Relaxed structures: GaS on WTeSe

In the stack, the two sheets are strained by up to about 3% to share a cell.

The stack (Ga24S24Se13Te13W13), relaxed in r2SCAN+rVV10:
87
Lattice="12.3568 0 0 -6.1784 10.7013 0 0 0 25.5793" pbc="T T F"
Te 5.228 0.274 7.003
Te 8.555 1.098 7.003
Te -0.475 1.921 7.002
Te 2.853 2.744 7.003
Te 6.179 3.567 7.003
Te 9.505 4.391 7.002
Te 0.476 5.214 7.002
Te 3.802 6.036 7.003
Te 7.129 6.859 7.004
Te -1.901 7.683 7.003
Te 1.426 8.506 7.003
Te 4.753 9.329 7.003
Te -4.277 10.152 7.003
W 3.329 0.821 8.857
W 6.653 1.648 8.858
W 9.98 2.472 8.855
W 0.953 3.294 8.855
W 4.279 4.116 8.859
W 7.604 4.939 8.858
W -1.424 5.763 8.857
W 1.902 6.586 8.858
W 5.227 7.407 8.858
W -3.801 8.229 8.857
W -0.475 9.054 8.858
W 2.848 9.879 8.856
W -6.179 10.7 8.854
Se 5.228 0.273 10.472
Se 8.555 1.103 10.466
Se -0.473 1.921 10.458
Se 2.854 2.739 10.468
Se 6.18 3.568 10.473
Se 9.509 4.393 10.469
Se 0.479 5.214 10.47
Se 3.801 6.036 10.473
Se 7.127 6.859 10.471
Se -1.899 7.682 10.474
Se 1.424 8.508 10.473
Se 4.747 9.331 10.464
Se -4.279 10.147 10.465
S 2.37 0.176 13.986
S 8.547 0.165 13.985
S -0.722 1.954 13.993
S 5.459 1.955 13.979
S 2.367 3.741 13.983
S 8.545 3.734 13.982
S -0.726 5.521 13.981
S 5.457 5.52 13.979
S -3.807 7.306 13.979
S 2.371 7.303 13.979
S -0.719 9.088 13.977
S 5.463 9.086 13.987
Ga 0.308 0.169 15.065
Ga 6.483 0.169 15.061
Ga 3.401 1.954 15.063
Ga 9.576 1.952 15.064
Ga 0.311 3.741 15.064
Ga 6.489 3.738 15.062
Ga -2.783 5.521 15.062
Ga 3.396 5.521 15.062
Ga 0.311 7.304 15.061
Ga 6.491 7.302 15.063
Ga -2.776 9.089 15.061
Ga 3.4 9.087 15.063
Ga 0.308 0.17 17.499
Ga 6.486 0.17 17.498
Ga 3.401 1.954 17.5
Ga 9.579 1.953 17.501
Ga 0.312 3.739 17.501
Ga 6.49 3.739 17.5
Ga -2.782 5.52 17.498
Ga 3.398 5.52 17.498
Ga 0.312 7.304 17.5
Ga 6.49 7.303 17.5
Ga -2.778 9.089 17.5
Ga 3.401 9.089 17.5
S 2.368 0.171 18.58
S 8.546 0.17 18.58
S -0.72 1.953 18.581
S 5.459 1.953 18.581
S 2.369 3.737 18.581
S 8.548 3.737 18.581
S -0.722 5.522 18.58
S 5.457 5.521 18.58
S -3.808 7.304 18.581
S 2.37 7.304 18.581
S -0.719 9.087 18.581
S 5.459 9.087 18.581
